Relaxed structures from a DFT study of interstitial C at the coincidence interface of RuAl(110) with N-terminated TiN(111)

They can include metastable forms and reference structures, such as a clean host or a free molecule. Learned potentials proposed many of the starting structures, and made any amorphous part.

A periodic cell (Al78CN84Ru78Ti63), relaxed in r2SCAN with the first 68 atoms held:
304
Lattice="-2.9827 8.4365 0 -17.8964 -4.2182 0 0.0428 -0.6317 20.9972" pbc="T T T"
Ti -6.276 -0.769 17.341
Ti -1.321 0.802 17.264
Ti -15.205 1.019 17.34
Ti -4.257 1.421 17.283
Ti -18.213 1.636 17.342
Ti -11.225 5.445 17.327
Ti -3.301 6.458 17.33
Ti -16.229 -4.036 17.393
Ti -11.24 -2.417 17.398
Ti -17.233 -1.185 17.447
Ti -9.238 -0.168 17.371
Ti -12.188 0.432 17.402
Ti -7.21 2.055 17.411
Ti -16.2 3.789 17.416
Ti -5.223 4.242 17.444
Ti -8.235 4.855 17.353
Ti -6.272 7.06 17.384
Ti -14.247 -1.791 17.511
Ti -10.185 2.658 17.452
Ti -13.209 3.204 17.458
Ti -2.273 3.633 17.485
N -17.883 -4.485 18.329
N -19.894 1.172 18.316
N -3.921 3.05 18.325
N -17.866 3.3 18.32
N -6.909 3.782 18.322
N -18.877 -1.853 18.401
N -2.942 0.342 18.428
N -14.887 2.618 18.404
N -9.933 4.431 18.433
N -4.916 5.973 18.383
N -15.898 -2.361 18.492
N -10.828 -0.698 18.526
N -16.986 0.495 18.493
N -5.899 0.877 18.505
N -8.864 1.602 18.53
N -11.845 2.06 18.506
N -12.892 4.904 18.521
N -12.853 -2.908 18.565
N -7.933 -1.406 18.616
N -13.88 -0.031 18.613
N -7.905 6.545 18.618
Ru -12.301 -0.96 19.931
Ru -15.267 -0.964 19.99
Ru -9.402 -0.799 20.03
Ru -6.415 -0.804 19.986
Al -1.974 1.276 20.005
Ru -18.279 -0.886 20.083
Ru -3.489 -0.833 20.1
Al -13.861 1.266 20.127
Ru -9.4 3.31 20.069
Ru -12.399 3.364 20.076
Al -10.833 5.459 20.068
Al -16.813 -3.007 20.161
Al -10.811 -3.02 20.215
Al -19.839 1.221 20.199
Al -16.813 1.253 20.227
Al -10.934 1.277 20.153
Al -7.927 1.266 20.227
Al -4.974 1.277 20.187
Ru -18.278 3.332 20.22
Ru -3.528 3.348 20.229
Ru -15.349 3.351 20.187
Ru -6.46 3.392 20.171
Al -7.901 5.463 20.235
Al -4.966 5.511 20.235
Ru -3.383 7.598 20.181
Al -13.825 -3.034 20.267
Ru -18.413 -2.334 1.166
Ru -15.412 -2.335 1.214
Ru -12.38 -2.312 1.223
Al -16.876 -0.232 1.24
Al -13.906 -0.236 1.234
Ru -18.374 1.887 1.202
Ru -15.364 1.86 1.176
Ru -12.41 1.861 1.155
Ru -9.444 1.86 1.206
Ru -6.455 1.888 1.221
Ru -3.456 1.915 1.183
Al -13.863 3.997 1.241
Al -10.915 3.991 1.202
Ru -12.381 6.138 1.18
Ru -9.458 6.12 1.154
Ru -6.476 6.117 1.249
Ru -3.478 6.104 1.212
Al -10.926 -0.219 1.254
Al -7.905 -0.215 1.271
Al -4.96 -0.207 1.273
Al -2.024 -0.217 1.26
Al -19.904 3.995 1.306
Al -16.866 3.998 1.314
Al -7.974 3.996 1.275
Al -4.987 4.01 1.348
Al -1.938 4.006 1.263
Al -16.918 -2.307 3.32
Al -13.897 -2.304 3.326
Al -10.891 -2.303 3.33
Ru -18.388 -0.198 3.341
Ru -15.403 -0.196 3.317
Ru -12.406 -0.193 3.322
Ru -9.412 -0.196 3.343
Al -19.874 1.917 3.341
Al -16.889 1.915 3.316
Al -13.898 1.912 3.308
Al -10.922 1.911 3.317
Al -7.929 1.912 3.346
Al -4.943 1.915 3.345
Al -1.986 1.911 3.333
Ru -15.376 4.025 3.341
Ru -12.399 4.023 3.31
Ru -9.442 4.02 3.33
Al -10.912 6.13 3.328
Al -7.964 6.127 3.335
Al -4.955 6.125 3.348
Ru -6.44 -0.195 3.353
Ru -3.471 -0.194 3.362
Ru -0.503 -0.193 3.361
Ru -18.382 4.028 3.365
Ru -6.462 4.017 3.38
Ru -3.454 4.017 3.374
Ru -15.395 -2.281 5.416
Ru -12.396 -2.279 5.427
Ru -9.42 -2.283 5.446
Al -16.916 -0.17 5.423
Al -13.909 -0.16 5.401
Al -10.891 -0.161 5.41
Ru -9.411 1.949 5.43
Ru -15.409 1.956 5.414
Ru -12.413 1.96 5.402
Ru -6.45 6.152 5.445
Ru -18.395 -2.287 5.451
Al -7.913 -0.167 5.466
Al -4.963 -0.175 5.48
Al -1.989 -0.175 5.477
Ru -18.383 1.946 5.454
Ru -6.43 1.936 5.479
Ru -3.474 1.935 5.484
Al -7.94 4.048 5.464
Al -4.945 4.046 5.479
Al -1.978 4.047 5.485
Al -19.87 4.051 5.47
Al -16.872 4.06 5.469
Al -13.9 4.058 5.462
Al -10.929 4.051 5.457
Ru -9.434 6.154 5.452
Ru -3.461 6.154 5.465
Al -16.857 -2.247 7.483
Al -13.883 -2.224 7.473
Al -10.909 -2.241 7.534
Ru -15.431 -0.112 7.49
Ru -12.378 -0.117 7.467
Al -16.919 1.987 7.545
Al -13.934 2.011 7.468
Al -10.893 1.977 7.463
Al -7.906 1.959 7.541
Al -10.934 6.174 7.543
Al -7.96 6.162 7.525
Al -4.934 6.172 7.542
Ru -9.402 -0.157 7.553
Ru -3.491 -0.2 7.618
Ru -0.49 -0.164 7.587
Ru -18.394 -0.13 7.607
Al -2.005 1.949 7.554
Al -19.862 1.972 7.566
Al -4.958 1.95 7.601
Ru -18.353 4.092 7.607
Ru -15.392 4.1 7.634
Ru -12.429 4.078 7.61
Ru -9.418 4.079 7.588
Ru -6.428 4.084 7.601
Ru -3.469 4.085 7.649
Ru -6.427 -0.177 7.655
Al -13.892 0.059 9.295
Al -10.904 -0.123 9.494
Ru -18.348 -2.249 9.594
Al -7.948 -0.153 9.588
Al -16.871 -0.127 9.555
Al -2.012 -0.108 9.576
Ru -9.381 1.928 9.649
Ru -12.316 1.978 9.579
Al -7.898 4.031 9.585
Al -1.971 4.029 9.64
Al -19.881 4.121 9.573
Al -10.896 4.05 9.586
Ru -15.372 -2.173 9.713
Ru -12.466 -2.164 9.688
Al -5.007 -0.165 9.725
Ru -3.423 1.915 9.715
Ru -15.396 2.026 9.678
Ru -6.43 1.982 9.733
Al -4.902 4.016 9.668
Al -16.898 4.109 9.693
Ru -9.439 -2.243 9.772
Ru -18.455 2.029 9.783
Al -13.877 4.077 9.77
Ru -9.438 6.089 9.807
Ru -6.445 6.113 9.767
Ru -3.539 6.262 9.885
C -13.949 -1.267 10.817
N -7.916 -1.322 11.171
N -19.839 1.023 11.188
N -7.926 6.593 11.208
N -3.006 8.076 11.246
N -10.903 -0.852 11.29
N -2.968 0.311 11.261
N -5.914 0.777 11.35
N -4.001 3.154 11.299
N -17.836 3.321 11.329
N -6.99 3.596 11.282
N -9.939 4.309 11.272
N -5.025 5.859 11.263
N -12.722 -3.256 11.388
N -18.886 -1.669 11.41
N -13.849 -0.054 11.384
N -16.781 0.43 11.377
N -12.89 4.823 11.366
N -8.922 1.385 11.466
N -11.916 2.105 11.494
N -14.83 2.711 11.468
N -16.025 -2.477 11.551
Ti -14.495 -3.405 12.319
Ti -10.618 0.9 12.332
Ti -5.662 2.537 12.344
Ti -19.487 2.76 12.292
Ti -17.632 -2.842 12.421
Ti -12.534 -1.373 12.403
Ti -15.596 -0.741 12.428
Ti -13.542 1.526 12.427
Ti -2.657 1.999 12.355
Ti -16.498 2.135 12.366
Ti -8.637 3.126 12.388
Ti -3.656 4.764 12.402
Ti -6.617 5.355 12.416
Ti -4.626 7.594 12.376
Ti -9.568 -1.9 12.453
Ti -4.624 -0.249 12.469
Ti -18.528 -0.054 12.455
Ti -7.608 0.325 12.456
Ti -11.571 3.748 12.482
Ti -9.561 5.966 12.455
Ti -14.499 4.33 12.572
N -18.202 1.639 13.645
N -5.286 4.221 13.642
N -3.297 6.445 13.611
N -6.284 7.024 13.639
N -16.22 -4.044 13.699
N -11.21 -2.401 13.736
N -14.202 -1.825 13.717
N -17.215 -1.2 13.705
N -6.279 -0.808 13.687
N -9.254 -0.213 13.709
N -12.197 0.374 13.735
N -1.349 0.809 13.662
N -15.207 0.999 13.726
N -4.3 1.436 13.66
N -7.263 2.01 13.682
N -10.231 2.597 13.711
N -2.307 3.651 13.659
N -16.203 3.811 13.737
N -8.253 4.819 13.651
N -11.22 5.438 13.69
N -13.183 3.188 13.768
Ti -17.873 -4.569 14.832
Ti -2.976 0.252 14.843
Ti -15.876 -2.339 14.929
Ti -18.894 -1.716 14.884
Ti -7.905 -1.336 14.908
Ti -10.867 -0.738 14.922
Ti -13.861 -0.163 14.924
Ti -16.857 0.478 14.902
Ti -5.953 0.869 14.888
Ti -19.873 1.101 14.869
Ti -8.914 1.474 14.925
Ti -11.873 2.082 14.947
Ti -3.952 3.101 14.866
Ti -17.851 3.282 14.864
Ti -6.931 3.699 14.873
Ti -9.897 4.319 14.901
Ti -4.99 5.922 14.867
Ti -7.944 6.519 14.888
Ti -12.878 -2.927 14.966
Ti -14.854 2.671 14.965
Ti -12.858 4.909 14.958
N -14.529 -3.444 16.125
N -17.534 -2.859 16.062
N -1.649 -0.86 16.052
N -4.621 -0.266 16.106
N -18.539 -0.069 16.103
N -7.591 0.362 16.147
N -13.539 1.522 16.15
N -2.636 1.972 16.058
N -16.542 2.152 16.11
N -5.612 2.574 16.083
N -19.533 2.785 16.055
N -8.584 3.177 16.114
N -11.552 3.75 16.144
N -3.625 4.772 16.061
N -6.599 5.389 16.082
N -9.566 5.991 16.112
N -9.569 -1.84 16.151
N -12.555 -1.264 16.186
N -15.539 -0.69 16.163
N -10.559 0.961 16.161
N -14.524 4.349 16.161

A periodic cell (Al78CN84Ru78Ti63), relaxed in r2SCAN with the first 68 atoms held:
304
Lattice="-2.9827 8.4365 0 -17.8964 -4.2182 0 0.0428 -0.6317 20.9972" pbc="T T T"
Ti -6.276 -0.769 17.341
Ti -1.321 0.802 17.264
Ti -15.205 1.019 17.34
Ti -4.257 1.421 17.283
Ti -18.213 1.636 17.342
Ti -11.225 5.445 17.327
Ti -3.301 6.458 17.33
Ti -16.229 -4.036 17.393
Ti -11.24 -2.417 17.398
Ti -17.233 -1.185 17.447
Ti -9.238 -0.168 17.371
Ti -12.188 0.432 17.402
Ti -7.21 2.055 17.411
Ti -16.2 3.789 17.416
Ti -5.223 4.242 17.444
Ti -8.235 4.855 17.353
Ti -6.272 7.06 17.384
Ti -14.247 -1.791 17.511
Ti -10.185 2.658 17.452
Ti -13.209 3.204 17.458
Ti -2.273 3.633 17.485
N -17.883 -4.485 18.329
N -19.894 1.172 18.316
N -3.921 3.05 18.325
N -17.866 3.3 18.32
N -6.909 3.782 18.322
N -18.877 -1.853 18.401
N -2.942 0.342 18.428
N -14.887 2.618 18.404
N -9.933 4.431 18.433
N -4.916 5.973 18.383
N -15.898 -2.361 18.492
N -10.828 -0.698 18.526
N -16.986 0.495 18.493
N -5.899 0.877 18.505
N -8.864 1.602 18.53
N -11.845 2.06 18.506
N -12.892 4.904 18.521
N -12.853 -2.908 18.565
N -7.933 -1.406 18.616
N -13.88 -0.031 18.613
N -7.905 6.545 18.618
Ru -12.301 -0.96 19.931
Ru -15.267 -0.964 19.99
Ru -9.402 -0.799 20.03
Ru -6.415 -0.804 19.986
Al -1.974 1.276 20.005
Ru -18.279 -0.886 20.083
Ru -3.489 -0.833 20.1
Al -13.861 1.266 20.127
Ru -9.4 3.31 20.069
Ru -12.399 3.364 20.076
Al -10.833 5.459 20.068
Al -16.813 -3.007 20.161
Al -10.811 -3.02 20.215
Al -19.839 1.221 20.199
Al -16.813 1.253 20.227
Al -10.934 1.277 20.153
Al -7.927 1.266 20.227
Al -4.974 1.277 20.187
Ru -18.278 3.332 20.22
Ru -3.528 3.348 20.229
Ru -15.349 3.351 20.187
Ru -6.46 3.392 20.171
Al -7.901 5.463 20.235
Al -4.966 5.511 20.235
Ru -3.383 7.598 20.181
Al -13.825 -3.034 20.267
Ru -12.406 1.817 1.148
Ru -9.449 6.085 1.143
Ru -18.405 -2.37 1.166
Ru -15.411 -2.375 1.212
Ru -12.38 -2.349 1.218
Al -16.87 -0.268 1.24
Al -13.906 -0.274 1.235
Ru -18.367 1.849 1.202
Ru -15.36 1.817 1.173
Ru -9.437 1.819 1.2
Ru -6.449 1.851 1.213
Ru -3.447 1.881 1.178
Al -13.858 3.956 1.231
Al -10.907 3.952 1.192
Ru -12.374 6.1 1.171
Ru -6.465 6.082 1.237
Ru -3.473 6.067 1.209
Al -10.923 -0.259 1.251
Al -7.898 -0.252 1.267
Al -2.018 -0.251 1.256
Al -4.952 -0.241 1.266
Al -19.902 3.954 1.298
Al -16.861 3.955 1.305
Al -7.96 3.959 1.263
Al -4.976 3.97 1.342
Al -1.926 3.97 1.263
Al -16.906 -2.387 3.324
Al -13.904 -2.391 3.317
Al -10.888 -2.39 3.296
Ru -18.363 -0.277 3.349
Ru -15.392 -0.28 3.333
Ru -12.404 -0.279 3.325
Ru -9.407 -0.276 3.338
Ru -6.422 -0.266 3.339
Al -19.86 1.838 3.334
Al -16.873 1.835 3.315
Al -13.889 1.829 3.302
Al -10.913 1.828 3.309
Al -7.915 1.836 3.332
Al -4.922 1.845 3.334
Al -1.97 1.841 3.329
Ru -18.382 3.942 3.345
Ru -15.368 3.936 3.318
Ru -12.384 3.931 3.286
Ru -9.417 3.939 3.302
Al -10.885 6.052 3.286
Al -7.931 6.056 3.298
Al -4.944 6.054 3.341
Ru -3.455 -0.262 3.352
Ru -6.44 3.942 3.367
Ru -3.437 3.944 3.367
Ru -3.476 8.168 3.354
Ru -15.39 -2.404 5.423
Ru -12.392 -2.41 5.383
Al -10.904 -0.297 5.433
Al -7.887 -0.278 5.446
Ru -18.363 1.807 5.45
Ru -15.383 1.801 5.421
Ru -12.399 1.801 5.403
Ru -9.395 1.815 5.408
Al -16.879 3.919 5.401
Al -13.868 3.914 5.394
Al -10.881 3.918 5.384
Al -7.918 3.924 5.439
Ru -12.372 6.039 5.356
Ru -9.371 6.048 5.382
Ru -6.433 6.046 5.433
Ru -18.38 -2.4 5.457
Al -16.879 -0.3 5.481
Al -13.885 -0.306 5.456
Al -4.932 -0.271 5.469
Al -1.979 -0.287 5.464
Ru -6.403 1.832 5.454
Ru -3.445 1.833 5.482
Al -19.86 3.927 5.45
Al -4.918 3.939 5.471
Al -1.955 3.929 5.484
Ru -3.444 6.039 5.451
Al -10.815 6.011 7.35
Al -10.867 -2.456 7.378
Al -10.879 1.775 7.444
Al -16.888 -2.424 7.502
Al -13.847 -2.428 7.458
Ru -9.384 -0.318 7.527
Al -13.895 1.744 7.487
Al -16.882 1.781 7.542
Al -7.877 1.813 7.498
Ru -15.387 3.887 7.48
Ru -12.338 3.898 7.473
Ru -9.39 3.91 7.541
Al -7.948 6.03 7.509
Al -4.929 6.027 7.53
Ru -12.359 -0.357 7.607
Ru -18.387 -0.288 7.644
Ru -15.371 -0.321 7.598
Ru -6.399 -0.302 7.624
Ru -3.469 -0.322 7.619
Ru -0.489 -0.336 7.569
Al -19.832 1.809 7.551
Al -4.93 1.825 7.58
Al -1.976 1.806 7.573
Ru -18.336 3.906 7.557
Ru -3.428 3.949 7.645
Ru -6.404 3.961 7.579
Al -13.905 3.639 9.348
Ru -9.223 -2.394 9.383
Al -19.849 3.935 9.511
Al -7.899 3.898 9.538
Ru -18.324 -2.489 9.646
Ru -15.377 -2.426 9.581
Al -16.884 -0.377 9.574
Al -13.848 -0.315 9.619
Al -10.836 -0.35 9.62
Al -2.022 -0.268 9.597
Al -7.873 -0.241 9.588
Ru -12.282 1.8 9.583
Ru -9.345 1.758 9.599
Al -10.811 3.826 9.585
Al -16.874 3.916 9.588
Al -4.872 3.887 9.624
Ru -12.264 -2.557 9.656
Al -4.98 -0.301 9.713
Ru -15.473 1.803 9.731
Ru -3.417 1.794 9.723
Ru -6.403 1.858 9.703
Al -1.923 3.85 9.718
Ru -18.42 1.873 9.842
Ru -9.463 5.979 9.782
Ru -6.419 5.955 9.763
Ru -3.52 6.093 9.849
C -13.551 5.276 10.469
N -7.918 -1.294 11.242
N -0.025 -0.257 11.18
N -1.981 5.243 11.184
N -7.92 6.625 11.155
N -2.958 0.296 11.277
N -16.78 0.492 11.267
N -4.005 3.136 11.284
N -17.873 3.365 11.294
N -6.984 3.625 11.254
N -9.998 4.36 11.308
N -5.003 5.925 11.264
N -18.876 -1.597 11.361
N -5.912 0.794 11.374
N -14.923 2.823 11.446
N -12.902 -2.929 11.549
N -15.888 -2.276 11.46
N -10.899 -0.7 11.504
N -13.852 -0.165 11.498
N -8.945 1.467 11.491
N -11.955 2.235 11.478
N -12.977 4.93 11.588
Ti -13.605 1.612 12.302
Ti -2.655 2.006 12.341
Ti -16.57 2.169 12.321
Ti -5.666 2.568 12.349
Ti -19.537 2.796 12.278
Ti -14.587 -3.389 12.395
Ti -17.567 -2.777 12.383
Ti -7.588 0.404 12.444
Ti -10.636 1.042 12.355
Ti -8.64 3.19 12.371
Ti -3.667 4.78 12.396
Ti -6.611 5.387 12.421
Ti -9.585 6.003 12.446
Ti -4.62 7.635 12.407
Ti -9.527 -1.713 12.503
Ti -12.55 -1.229 12.478
Ti -15.54 -0.631 12.473
Ti -4.622 -0.228 12.463
Ti -18.572 -0.028 12.463
Ti -11.581 3.808 12.585
Ti -14.674 4.368 12.635
N -1.321 0.86 13.637
N -18.214 1.67 13.627
N -2.309 3.666 13.646
N -5.284 4.243 13.634
N -8.258 4.855 13.649
N -3.295 6.467 13.599
N -6.281 7.045 13.64
N -16.24 -3.997 13.659
N -17.212 -1.161 13.691
N -6.277 -0.776 13.693
N -9.249 -0.15 13.742
N -15.225 1.051 13.708
N -4.29 1.451 13.658
N -7.265 2.052 13.687
N -10.25 2.651 13.726
N -11.236 5.497 13.719
N -11.245 -2.358 13.792
N -14.232 -1.788 13.757
N -12.235 0.451 13.758
N -13.236 3.229 13.778
N -16.247 3.833 13.76
Ti -17.872 -4.534 14.815
Ti -2.97 0.271 14.838
Ti -15.9 -2.291 14.937
Ti -18.887 -1.701 14.866
Ti -7.897 -1.312 14.931
Ti -13.885 -0.121 14.948
Ti -16.886 0.5 14.901
Ti -5.944 0.895 14.896
Ti -19.879 1.132 14.854
Ti -8.921 1.511 14.929
Ti -3.943 3.12 14.856
Ti -17.867 3.302 14.87
Ti -6.932 3.72 14.868
Ti -9.899 4.351 14.914
Ti -4.98 5.94 14.862
Ti -7.932 6.542 14.889
Ti -12.915 -2.878 15.004
Ti -10.89 -0.709 14.965
Ti -11.925 2.108 14.959
Ti -14.876 2.682 14.957
Ti -12.897 4.959 14.979
N -1.646 -0.847 16.046
N -14.554 -3.429 16.136
N -17.546 -2.845 16.062
N -4.616 -0.251 16.103
N -18.546 -0.053 16.1
N -2.636 1.984 16.054
N -16.558 2.164 16.114
N -5.606 2.589 16.083
N -19.544 2.798 16.053
N -8.581 3.197 16.119
N -11.562 3.775 16.146
N -3.625 4.783 16.058
N -6.595 5.404 16.079
N -9.559 6.01 16.119
N -9.571 -1.82 16.164
N -12.567 -1.24 16.202
N -15.559 -0.67 16.169
N -7.59 0.386 16.152
N -10.566 0.991 16.169
N -13.552 1.55 16.159
N -14.543 4.366 16.166

A periodic cell (Al78CN84Ru78Ti63), relaxed in r2SCAN with the first 68 atoms held:
304
Lattice="-2.9827 8.4365 0 -17.8964 -4.2182 0 0.0428 -0.6317 20.9972" pbc="T T T"
Ti -6.276 -0.769 17.341
Ti -1.321 0.802 17.264
Ti -15.205 1.019 17.34
Ti -4.257 1.421 17.283
Ti -18.213 1.636 17.342
Ti -11.225 5.445 17.327
Ti -3.301 6.458 17.33
Ti -16.229 -4.036 17.393
Ti -11.24 -2.417 17.398
Ti -17.233 -1.185 17.447
Ti -9.238 -0.168 17.371
Ti -12.188 0.432 17.402
Ti -7.21 2.055 17.411
Ti -16.2 3.789 17.416
Ti -5.223 4.242 17.444
Ti -8.235 4.855 17.353
Ti -6.272 7.06 17.384
Ti -14.247 -1.791 17.511
Ti -10.185 2.658 17.452
Ti -13.209 3.204 17.458
Ti -2.273 3.633 17.485
N -17.883 -4.485 18.329
N -19.894 1.172 18.316
N -3.921 3.05 18.325
N -17.866 3.3 18.32
N -6.909 3.782 18.322
N -18.877 -1.853 18.401
N -2.942 0.342 18.428
N -14.887 2.618 18.404
N -9.933 4.431 18.433
N -4.916 5.973 18.383
N -15.898 -2.361 18.492
N -10.828 -0.698 18.526
N -16.986 0.495 18.493
N -5.899 0.877 18.505
N -8.864 1.602 18.53
N -11.845 2.06 18.506
N -12.892 4.904 18.521
N -12.853 -2.908 18.565
N -7.933 -1.406 18.616
N -13.88 -0.031 18.613
N -7.905 6.545 18.618
Ru -12.301 -0.96 19.931
Ru -15.267 -0.964 19.99
Ru -9.402 -0.799 20.03
Ru -6.415 -0.804 19.986
Al -1.974 1.276 20.005
Ru -18.279 -0.886 20.083
Ru -3.489 -0.833 20.1
Al -13.861 1.266 20.127
Ru -9.4 3.31 20.069
Ru -12.399 3.364 20.076
Al -10.833 5.459 20.068
Al -16.813 -3.007 20.161
Al -10.811 -3.02 20.215
Al -19.839 1.221 20.199
Al -16.813 1.253 20.227
Al -10.934 1.277 20.153
Al -7.927 1.266 20.227
Al -4.974 1.277 20.187
Ru -18.278 3.332 20.22
Ru -3.528 3.348 20.229
Ru -15.349 3.351 20.187
Ru -6.46 3.392 20.171
Al -7.901 5.463 20.235
Al -4.966 5.511 20.235
Ru -3.383 7.598 20.181
Al -13.825 -3.034 20.267
Ru -9.47 6.09 1.147
Ru -18.409 -2.369 1.154
Ru -15.408 -2.373 1.213
Ru -12.386 -2.345 1.227
Al -16.86 -0.265 1.225
Al -13.911 -0.269 1.242
Ru -15.363 1.826 1.177
Ru -12.417 1.824 1.154
Ru -9.456 1.824 1.2
Ru -18.37 1.853 1.198
Ru -6.467 1.855 1.208
Ru -3.458 1.885 1.167
Al -13.868 3.963 1.242
Al -10.926 3.958 1.202
Ru -12.39 6.103 1.182
Ru -6.483 6.087 1.237
Ru -3.48 6.073 1.203
Al -10.937 -0.254 1.258
Al -7.921 -0.247 1.27
Al -4.974 -0.237 1.263
Al -2.03 -0.248 1.254
Al -19.897 3.957 1.302
Al -16.862 3.96 1.315
Al -7.998 3.965 1.255
Al -4.991 3.976 1.335
Al -1.936 3.973 1.258
Al -16.903 -2.386 3.31
Al -13.906 -2.38 3.342
Al -10.905 -2.377 3.33
Ru -18.349 -0.27 3.308
Ru -15.401 -0.272 3.334
Ru -12.42 -0.269 3.338
Ru -9.439 -0.268 3.349
Ru -6.46 -0.258 3.34
Ru -3.487 -0.253 3.339
Al -19.867 1.845 3.327
Al -16.875 1.848 3.317
Al -13.907 1.839 3.316
Al -10.945 1.838 3.319
Al -7.957 1.842 3.321
Al -1.985 1.849 3.305
Al -4.959 1.856 3.318
Ru -12.413 3.946 3.315
Ru -9.465 3.95 3.323
Ru -6.504 3.955 3.328
Al -10.928 6.064 3.32
Al -7.996 6.068 3.304
Al -4.969 6.064 3.331
Ru -3.489 8.174 3.344
Ru -3.463 3.949 3.35
Ru -18.377 3.951 3.364
Ru -15.379 3.952 3.351
Ru -18.382 -2.401 5.419
Ru -15.406 -2.396 5.438
Ru -12.4 -2.391 5.438
Ru -9.439 -2.39 5.434
Al -10.935 -0.271 5.448
Al -2.011 -0.274 5.438
Ru -18.359 1.841 5.449
Ru -15.404 1.831 5.446
Ru -12.436 1.835 5.425
Ru -9.435 1.843 5.413
Ru -6.47 1.83 5.433
Ru -3.482 1.854 5.446
Al -1.873 3.944 5.367
Al -5.069 3.96 5.36
Ru -3.467 6.036 5.428
Ru -9.454 6.053 5.439
Ru -6.512 6.082 5.4
Al -16.896 -0.284 5.469
Al -13.913 -0.286 5.452
Al -7.938 -0.277 5.457
Al -4.991 -0.256 5.457
Al -19.871 3.929 5.453
Al -16.87 3.947 5.48
Al -13.901 3.937 5.467
Al -10.951 3.94 5.453
Al -7.959 3.948 5.453
Ru -3.465 3.913 7.312
Al -5.077 6.08 7.397
Al -16.933 -2.422 7.49
Al -13.883 -2.393 7.489
Al -10.886 -2.393 7.535
Ru -9.429 -0.289 7.541
Al -19.816 1.827 7.524
Al -13.953 1.816 7.53
Al -10.91 1.822 7.454
Al -7.935 1.828 7.501
Al -5.049 1.814 7.535
Al -1.921 1.779 7.502
Al -10.936 6.033 7.519
Al -7.979 6.058 7.511
Ru -18.414 -0.28 7.633
Ru -15.406 -0.293 7.582
Ru -12.419 -0.278 7.587
Ru -6.449 -0.301 7.628
Ru -3.526 -0.231 7.614
Al -16.901 1.826 7.552
Ru -18.383 3.927 7.614
Ru -15.371 3.94 7.626
Ru -12.434 3.912 7.613
Ru -9.442 3.947 7.57
Ru -6.456 3.956 7.594
Ru -3.51 8.079 7.564
C -3.49 3.911 9.142
Ru -3.739 5.787 9.445
Al -7.972 -0.309 9.543
Ru -18.34 -2.499 9.642
Ru -15.458 -2.423 9.575
Ru -12.465 -2.425 9.613
Al -16.854 -0.34 9.56
Al -13.913 -0.287 9.602
Al -10.89 -0.336 9.564
Al -2.078 -0.225 9.592
Ru -12.33 1.828 9.57
Ru -9.387 1.775 9.623
Al -19.977 3.814 9.56
Al -10.877 3.895 9.613
Al -7.979 3.903 9.564
Al -16.907 3.96 9.637
Ru -9.392 -2.434 9.685
Al -5.024 -0.253 9.741
Ru -15.446 1.848 9.71
Ru -6.473 1.808 9.688
Ru -3.461 2.028 9.651
Ru -6.503 6.036 9.742
Al -13.872 3.904 9.789
Ru -9.45 5.997 9.807
Ru -18.389 1.877 9.885
Al -1.646 3.877 9.958
Al -5.316 3.909 10.079
N -7.938 -1.352 11.184
N -2.997 0.345 11.23
N -6.939 3.608 11.244
N -7.913 6.62 11.162
N -17.873 -4.432 11.272
N -16.768 0.522 11.268
N -19.785 1.065 11.345
N -17.836 3.369 11.316
N -9.937 4.328 11.289
N -4.984 5.92 11.26
N -18.851 -1.573 11.384
N -10.921 -0.763 11.423
N -5.914 0.775 11.382
N -14.86 2.847 11.39
N -4.053 3.093 11.421
N -12.898 4.863 11.373
N -12.872 -2.952 11.476
N -15.868 -2.283 11.475
N -13.845 -0.175 11.483
N -8.936 1.437 11.482
N -11.917 2.166 11.467
Ti -13.565 1.584 12.308
Ti -16.506 2.192 12.33
Ti -19.494 2.815 12.34
Ti -14.527 -3.388 12.41
Ti -17.54 -2.774 12.389
Ti -9.573 -1.851 12.414
Ti -7.611 0.342 12.423
Ti -10.617 0.971 12.352
Ti -2.656 2.014 12.371
Ti -8.623 3.155 12.384
Ti -3.617 4.85 12.365
Ti -6.589 5.405 12.437
Ti -4.583 7.627 12.418
Ti -12.54 -1.241 12.467
Ti -15.523 -0.633 12.469
Ti -4.613 -0.238 12.469
Ti -5.663 2.495 12.455
Ti -11.579 3.788 12.518
Ti -14.518 4.415 12.529
Ti -9.571 5.974 12.46
Ti -18.506 -0.004 12.555
N -1.312 0.862 13.638
N -3.285 6.476 13.623
N -6.273 7.046 13.64
N -16.214 -3.988 13.685
N -14.205 -1.792 13.746
N -17.18 -1.162 13.721
N -6.278 -0.796 13.689
N -9.246 -0.19 13.717
N -12.218 0.436 13.739
N -15.198 1.06 13.699
N -4.289 1.436 13.682
N -18.17 1.689 13.662
N -7.277 2.017 13.697
N -10.232 2.632 13.715
N -13.207 3.231 13.743
N -2.296 3.674 13.669
N -16.196 3.849 13.737
N -5.279 4.248 13.658
N -8.247 4.836 13.652
N -11.223 5.465 13.694
N -11.215 -2.374 13.752
Ti -17.867 -4.523 14.824
Ti -2.971 0.268 14.836
Ti -15.884 -2.287 14.937
Ti -18.868 -1.711 14.883
Ti -7.906 -1.326 14.909
Ti -10.86 -0.721 14.932
Ti -13.864 -0.126 14.942
Ti -16.852 0.51 14.918
Ti -5.951 0.87 14.904
Ti -19.866 1.133 14.871
Ti -8.904 1.5 14.924
Ti -11.899 2.098 14.941
Ti -14.856 2.706 14.928
Ti -3.93 3.126 14.871
Ti -17.842 3.305 14.876
Ti -6.935 3.719 14.882
Ti -9.891 4.33 14.909
Ti -4.978 5.937 14.861
Ti -7.928 6.531 14.883
Ti -12.885 -2.895 14.981
Ti -12.867 4.945 14.955
N -1.641 -0.846 16.048
N -14.526 -3.427 16.132
N -17.531 -2.845 16.074
N -4.615 -0.259 16.108
N -18.535 -0.05 16.106
N -13.542 1.552 16.15
N -2.631 1.984 16.058
N -16.535 2.176 16.113
N -5.606 2.582 16.084
N -19.528 2.804 16.058
N -8.583 3.185 16.12
N -11.554 3.765 16.14
N -3.62 4.784 16.066
N -6.592 5.4 16.082
N -9.562 6.003 16.11
N -9.565 -1.829 16.156
N -12.552 -1.245 16.192
N -15.541 -0.669 16.174
N -7.594 0.369 16.151
N -10.564 0.977 16.16
N -14.526 4.366 16.156
